Relaxed surfaces of La3In5 (Cmcm)

Miller indices refer to the conventional cell with roughly a = 10.4 Å, b = 8.4 Å, c = 10.7 Å. A slab's termination, or an adsorbate's site, needn't be the most stable one. Unless it was free, the lattice is the bulk crystal's, which may come from another functional.

A (114) slab (50 In and 30 La atoms), relaxed in r2SCAN+rVV10 with the first 43 atoms held:
80
Lattice="6.682 0 0 -1.2594 28.2553 0 0 0 31.1368" pbc="T T F"
La 2.076 10.257 12.354
La 4.299 2.216 12.751
La 0.329 16.344 12.751
In 3.738 17.187 13.024
In 3.523 22.667 13.053
In -0.049 22.284 13.208
In 4.116 7.936 13.298
In 0.543 7.553 13.454
In 0.329 13.032 13.483
La 3.738 13.876 13.755
La -0.232 28.004 13.755
La 1.991 19.963 14.153
In 5.093 24.824 14.433
In 3.89 5.037 14.477
In 5.504 19.121 14.495
In 3.041 27.59 14.539
La 0.72 4.196 14.82
La 5.655 10.283 15.217
La 1.684 24.411 15.217
In 2.382 11.127 15.489
In 2.168 16.606 15.518
In 5.277 16.223 15.674
In 2.76 1.875 15.764
In 5.87 1.492 15.92
In 5.656 6.972 15.949
La 2.383 7.815 16.221
La 5.094 21.943 16.221
La 0.635 13.902 16.618
In 3.738 18.764 16.899
In 1.274 27.232 16.943
In 4.148 13.061 16.961
In 1.685 21.529 17.005
La 4.787 26.39 17.285
La 4.299 4.222 17.683
La 0.329 18.35 17.683
In 1.026 5.066 17.955
In 0.812 10.545 17.984
In 3.922 10.163 18.14
In 0.145 24.07 18.23
In 4.3 0.911 18.414
In 3.255 23.687 18.385
La 1.027 1.755 18.687
La 3.738 15.882 18.687
La 4.334 0.072 8.03
In 1.046 0.85 8.089
In 0.805 6.269 8.733
In 3.022 25.078 8.728
In 4.182 6.125 8.82
La -0.253 25.893 8.876
La 5.972 3.509 9.118
In 2.715 2.986 9.389
In 2.499 8.464 9.662
La 1.639 22.395 10.364
In 4.966 23.253 10.402
La 5.784 8.52 10.461
In 6.142 0.358 10.668
In 2.518 0.001 10.752
In 1.704 19.065 11.142
La 5.05 19.968 11.387
La 2.397 5.598 11.538
La 3.312 25.97 11.774
In 1.02 2.566 11.939
In 5.699 5.412 11.958
In 0.113 25.132 12.011
In 5.259 11.305 12.056
La 5.951 7.807 19.191
In 2.732 6.867 19.44
In 2.295 12.836 19.498
In 0.39 15.566 19.472
In 0.324 21.237 19.526
La 5.626 12.531 19.768
La 3.799 20.206 19.862
La 2.271 9.745 21.004
In 1.185 18.605 21.011
In 5.261 17.356 21.259
In 5.6 10.03 21.823
La 2.248 15.617 22.132
In 0.823 12.445 22.445
In 3.706 12.508 22.408
In 5.65 14.78 22.486

A (310) slab (40 In and 24 La atoms), relaxed in r2SCAN+rVV10:
64
Lattice="10.6478 0 0 0 13.6753 0 0 0 28.3118" pbc="T T F"
In 2.662 8.762 7.883
In 7.986 3.184 8.361
La 7.986 6.81 8.881
In 0.536 7.141 8.952
In 4.788 7.141 8.952
In 7.986 12.09 9.121
La 5.588 0.899 9.171
La 10.384 0.899 9.171
La 2.662 4.64 9.684
La 0.19 10.375 9.742
La 5.134 10.375 9.742
In 5.825 4.332 9.931
In 10.146 4.332 9.931
In 2.662 12.485 9.895
In 2.662 1.619 10.821
In 2.662 8.086 10.933
In 7.986 9.368 11.087
In 7.986 2.003 11.159
In 7.986 4.91 11.888
In 0.569 13.134 11.995
In 4.755 13.134 11.995
La 5.491 7.006 12.225
La 10.481 7.006 12.225
La 7.986 12.72 12.245
La 0.096 2.727 12.879
La 5.228 2.727 12.879
In 2.662 4.816 12.931
La 2.662 10.647 13.083
In 5.918 10.196 13.22
In 10.054 10.196 13.22
In 2.662 0.52 13.802
In 2.662 7.602 14.126
In 7.986 8.06 14.186
In 7.986 1.467 14.509
In 0.594 5.467 15.091
In 4.73 5.467 15.091
La 7.986 5.015 15.229
In 7.986 10.847 15.381
La 5.42 12.936 15.433
La 10.552 12.936 15.433
La 2.662 2.942 16.067
La 0.167 8.656 16.086
La 5.157 8.656 16.086
In 5.893 2.528 16.317
In 10.079 2.528 16.317
In 2.662 10.753 16.424
In 2.662 6.295 17.225
In 2.662 13.66 17.153
In 7.986 7.576 17.378
In 7.986 0.369 17.491
In 7.986 3.178 18.417
In 0.501 11.33 18.38
In 4.822 11.33 18.38
La 5.513 5.287 18.57
La 10.458 5.287 18.57
La 7.986 11.022 18.628
La 0.264 1.089 19.141
La 5.06 1.089 19.141
In 2.662 3.572 19.19
In 5.86 8.522 19.36
In 10.112 8.522 19.36
La 2.662 8.852 19.43
In 2.662 12.479 19.951
In 7.986 6.9 20.429

A (310) slab (40 In and 24 La atoms), relaxed in r2SCAN+rVV10 with the first 26 atoms held:
64
Lattice="10.6478 0 0 0 13.6753 0 0 0 28.2034" pbc="T T F"
In 7.986 5.034 12.142
In 0.57 13.24 12.058
In 4.754 13.24 12.058
La 7.986 12.791 12.241
La 0 7.032 12.32
La 5.324 7.032 12.32
La 0 2.763 13.028
La 5.324 2.763 13.028
La 2.662 10.679 13.106
In 2.662 4.761 13.206
In 5.894 10.231 13.29
In 10.078 10.231 13.29
In 2.662 0.523 13.989
In 7.986 7.973 14.214
In 2.662 7.689 14.331
In 7.986 1.464 14.555
In 0.57 5.432 15.255
In 4.754 5.432 15.255
In 7.986 10.902 15.339
La 7.986 4.984 15.438
La 0 12.899 15.517
La 5.324 12.899 15.517
La 0 8.631 16.225
La 5.324 8.631 16.225
La 2.662 2.871 16.303
In 2.662 10.628 16.403
In 2.662 9.014 7.972
In 7.986 9.83 8.149
In 7.986 3.196 8.373
La 7.986 6.725 8.868
In 0.509 7.316 8.964
In 4.815 7.316 8.964
In 7.986 12.52 9.049
La 5.477 1.09 9.229
La 10.494 1.09 9.229
La 0.175 10.527 9.831
La 5.149 10.527 9.831
La 2.662 4.811 9.892
In 2.662 12.661 9.936
In 5.863 4.393 10.102
In 10.109 4.393 10.102
In 2.662 8.248 10.934
In 2.662 1.784 11.05
In 7.986 2.111 11.168
In 7.986 9.249 11.265
In 5.916 2.448 16.471
In 10.056 2.448 16.471
In 2.662 6.302 17.347
In 2.662 13.565 17.37
In 7.986 0.279 17.533
In 7.986 7.414 17.81
In 0.545 11.222 18.463
In 4.778 11.222 18.463
In 7.986 3.082 18.614
La 7.986 10.932 18.638
La 5.446 5.197 18.706
La 10.526 5.197 18.706
La 0.207 0.96 19.299
La 5.117 0.96 19.299
In 2.662 3.392 19.426
In 5.86 8.403 19.564
In 10.112 8.403 19.564
La 2.662 8.769 19.604
In 2.662 12.411 20.136
